Relaxed structures: I4/mmm PbF4(001) on F-43m CdS(110)

4 cells of PbF4(001) on 3 of CdS(110), with [110] along [001]; the film is strained by +2.7% and −3.2% in the plane and +0.1% along its normal. The learned potential PET-MAD placed the film on the substrate, for up to three pairs of terminations. DFT then relaxed up to 6 Å on each side of the interface, with the rest of the substrate held and the rest of the film rigid, and the same atoms of each slab alone.

The interface (33 Cd, 80 F, 20 Pb and 33 S atoms), relaxed in r2SCAN+rVV10:
166
Lattice="0 5.862 0 -12.4352 0 0 0 0 56" pbc="T T F"
S -10.355 1.59 7.252
S -6.21 1.59 7.252
S -2.065 1.59 7.252
Cd -12.429 0.443 7.901
Cd -8.283 0.443 7.901
Cd -4.138 0.443 7.901
Cd -10.358 2.965 9.35
Cd -6.213 2.965 9.35
Cd -2.067 2.965 9.35
S -12.43 4.418 9.519
S -8.285 4.418 9.519
S -4.14 4.418 9.519
S -10.359 1.511 11.49
S -6.214 1.511 11.49
S -2.069 1.511 11.49
Cd -12.432 0.048 11.584
Cd -8.287 0.048 11.584
Cd -4.142 0.048 11.584
Cd -10.363 2.931 13.594
Cd -6.218 2.931 13.594
Cd -2.072 2.931 13.594
S -8.29 4.396 13.594
S -4.145 4.396 13.594
S 0 4.396 13.594
Cd -8.29 0 15.667
Cd -4.145 0 15.667
Cd 0 0 15.667
S -10.363 1.466 15.667
S -6.218 1.466 15.667
S -2.072 1.466 15.667
Cd -10.363 2.931 17.739
Cd -6.218 2.931 17.739
Cd -2.072 2.931 17.739
S -8.29 4.396 17.739
S -4.145 4.396 17.739
S 0 4.396 17.739
Cd -8.29 0 19.812
Cd -4.145 0 19.812
Cd 0 0 19.812
S -10.363 1.466 19.812
S -6.218 1.466 19.812
S -2.072 1.466 19.812
Cd -10.363 2.931 21.884
Cd -6.218 2.931 21.884
Cd -2.072 2.931 21.884
S -8.29 4.396 21.884
S -4.145 4.396 21.884
S 0 4.396 21.884
Cd -12.411 0.042 23.928
S -6.234 1.392 23.886
S -2.084 1.458 23.935
S -10.334 1.495 23.971
Cd -8.339 5.803 24.017
Cd -4.122 5.828 23.99
Cd -6.268 2.946 25.836
S -12.421 4.26 25.856
Cd -2.161 2.936 26.038
Cd -10.245 2.929 26.133
S -4.231 4.407 26.087
S -8.23 4.47 26.176
Cd -0.077 0.067 27.673
S -6.264 1.303 27.911
S -10.439 1.361 28.029
S -2.057 1.471 28.008
Cd -3.979 5.842 28.236
Cd -8.48 5.821 28.49
F -6.2 2.611 28.904
F -2.396 4.246 28.963
F -9.744 4.006 29.125
F -0.03 5.304 29.82
F -4.51 5.035 30.303
F -4.096 2.171 30.479
F -7.758 4.997 30.489
F -8.121 2.014 30.665
Pb -2.856 3.777 30.928
F -1.216 2.42 30.986
F -11.041 2.353 31.083
Pb -9.318 3.643 31.134
F -10.453 5.491 31.328
F -1.971 5.679 31.427
Pb -12.365 0.621 31.526
Pb -5.964 1.061 31.742
F -3.303 3.795 32.884
F -0.086 4.503 32.947
F -3.678 1.1 33.022
F -9.438 1.236 33.022
F -6.417 2.726 33.099
F -9.205 3.943 33.101
F -6.387 5.162 33.142
F -0.166 1.405 33.356
Pb -9.509 1.238 35.008
Pb -3.291 1.238 35.008
F -11.064 2.703 35.006
F -7.954 2.701 35.01
F -4.846 2.703 35.006
F -1.736 2.701 35.01
Pb -6.4 4.169 35.008
Pb -0.182 4.169 35.008
F -11.063 5.632 35.01
F -7.955 5.634 35.006
F -4.845 5.632 35.01
F -1.737 5.634 35.006
F -6.401 1.237 36.877
F -0.183 1.237 36.877
F -9.509 4.168 36.877
F -3.292 4.168 36.877
F -9.51 1.236 36.99
F -3.292 1.236 36.99
F -6.401 4.167 36.99
F -0.183 4.167 36.99
Pb -6.4 1.238 38.859
Pb -0.182 1.238 38.859
F -11.063 2.701 38.861
F -7.955 2.703 38.857
F -4.845 2.701 38.861
F -1.737 2.703 38.857
Pb -9.509 4.169 38.859
Pb -3.291 4.169 38.859
F -11.064 5.634 38.857
F -7.954 5.632 38.861
F -4.846 5.634 38.857
F -1.736 5.632 38.861
F -9.509 1.237 40.728
F -3.292 1.237 40.728
F -6.401 4.168 40.728
F -0.183 4.168 40.728
F -6.401 1.236 40.841
F -0.183 1.236 40.841
F -9.51 4.167 40.841
F -3.292 4.167 40.841
Pb -9.509 1.238 42.71
Pb -3.291 1.238 42.71
F -11.064 2.703 42.708
F -7.954 2.701 42.712
F -4.846 2.703 42.708
F -1.736 2.701 42.712
Pb -6.4 4.169 42.71
Pb -0.182 4.169 42.71
F -11.063 5.632 42.712
F -7.955 5.634 42.708
F -4.845 5.632 42.712
F -1.737 5.634 42.708
F -9.508 1.239 44.683
F -6.396 1.244 44.731
F -3.29 1.239 44.683
F -0.179 1.244 44.731
F -9.505 4.175 44.731
F -6.399 4.17 44.683
F -3.288 4.175 44.731
F -0.181 4.17 44.683
Pb -6.396 1.244 46.702
Pb -0.178 1.244 46.702
F -11.043 2.689 46.744
F -7.967 2.691 46.743
F -4.825 2.689 46.744
F -1.749 2.691 46.743
Pb -9.505 4.175 46.702
Pb -3.287 4.175 46.702
F -11.076 5.622 46.743
F -7.934 5.62 46.744
F -4.858 5.622 46.743
F -1.716 5.62 46.744
F -6.398 1.261 48.659
F -0.18 1.261 48.659
F -9.507 4.192 48.659
F -3.289 4.192 48.659

The strained slab of I4/mmm PbF4(001) alone (80 F and 20 Pb atoms), relaxed in r2SCAN+rVV10:
100
Lattice="0 5.862 0 -12.4352 0 0 0 0 33.6" pbc="T T F"
F -6.426 1.334 7.088
F -0.198 1.342 7.081
F -9.528 4.279 7.091
F -3.317 4.279 7.081
F -10.97 0.001 9.005
F -4.745 0.007 9.001
Pb -6.422 1.343 9.043
Pb -0.206 1.343 9.036
F -8.097 2.682 8.999
F -1.883 2.678 8.989
F -11.205 2.933 9
F -4.992 2.939 8.993
Pb -9.531 4.274 9.046
Pb -3.314 4.274 9.036
F -7.857 5.614 9.008
F -1.637 5.61 8.992
F -9.536 1.342 11
F -6.419 1.346 11.014
F -3.319 1.343 11
F -0.212 1.347 11.007
F -9.534 4.271 11.017
F -6.425 4.277 11
F -3.312 4.272 11.007
F -0.208 4.275 11
Pb -9.537 1.346 12.973
Pb -3.319 1.346 12.973
F -11.092 2.811 12.971
F -7.982 2.809 12.975
F -4.874 2.811 12.971
F -1.764 2.809 12.975
Pb -6.428 4.277 12.973
Pb -0.211 4.277 12.973
F -11.091 5.74 12.975
F -7.983 5.742 12.971
F -4.873 5.74 12.975
F -1.765 5.742 12.971
F -6.429 1.345 14.842
F -0.211 1.345 14.842
F -9.537 4.276 14.842
F -3.32 4.276 14.842
F -9.538 1.344 14.955
F -3.32 1.344 14.955
F -6.429 4.275 14.955
F -0.211 4.275 14.955
Pb -6.428 1.346 16.824
Pb -0.211 1.346 16.824
F -11.091 2.809 16.826
F -7.983 2.811 16.822
F -4.873 2.809 16.826
F -1.765 2.811 16.822
Pb -9.537 4.277 16.824
Pb -3.319 4.277 16.824
F -11.092 5.742 16.822
F -7.982 5.74 16.826
F -4.874 5.742 16.822
F -1.764 5.74 16.826
F -9.537 1.345 18.692
F -3.32 1.345 18.692
F -6.429 4.276 18.692
F -0.211 4.276 18.692
F -6.429 1.344 18.806
F -0.211 1.344 18.806
F -9.538 4.275 18.806
F -3.32 4.275 18.806
Pb -9.537 1.346 20.675
Pb -3.319 1.346 20.675
F -11.092 2.811 20.672
F -7.982 2.809 20.676
F -4.874 2.811 20.672
F -1.764 2.809 20.676
Pb -6.428 4.277 20.675
Pb -0.211 4.277 20.675
F -11.091 5.74 20.676
F -7.983 5.742 20.672
F -4.873 5.74 20.676
F -1.765 5.742 20.672
F -9.536 1.347 22.647
F -3.318 1.347 22.647
F -6.427 4.278 22.647
F -0.209 4.278 22.647
F -6.424 1.352 22.696
F -0.207 1.352 22.696
F -9.533 4.283 22.696
F -3.316 4.283 22.696
Pb -6.424 1.351 24.667
Pb -0.207 1.351 24.667
F -11.071 2.797 24.709
F -7.995 2.799 24.708
F -4.853 2.797 24.709
F -1.777 2.799 24.708
Pb -9.533 4.283 24.667
Pb -3.315 4.283 24.667
F -11.104 5.73 24.708
F -7.962 5.728 24.709
F -4.886 5.73 24.708
F -1.745 5.728 24.709
F -6.426 1.369 26.624
F -0.208 1.369 26.624
F -9.535 4.3 26.624
F -3.317 4.3 26.624
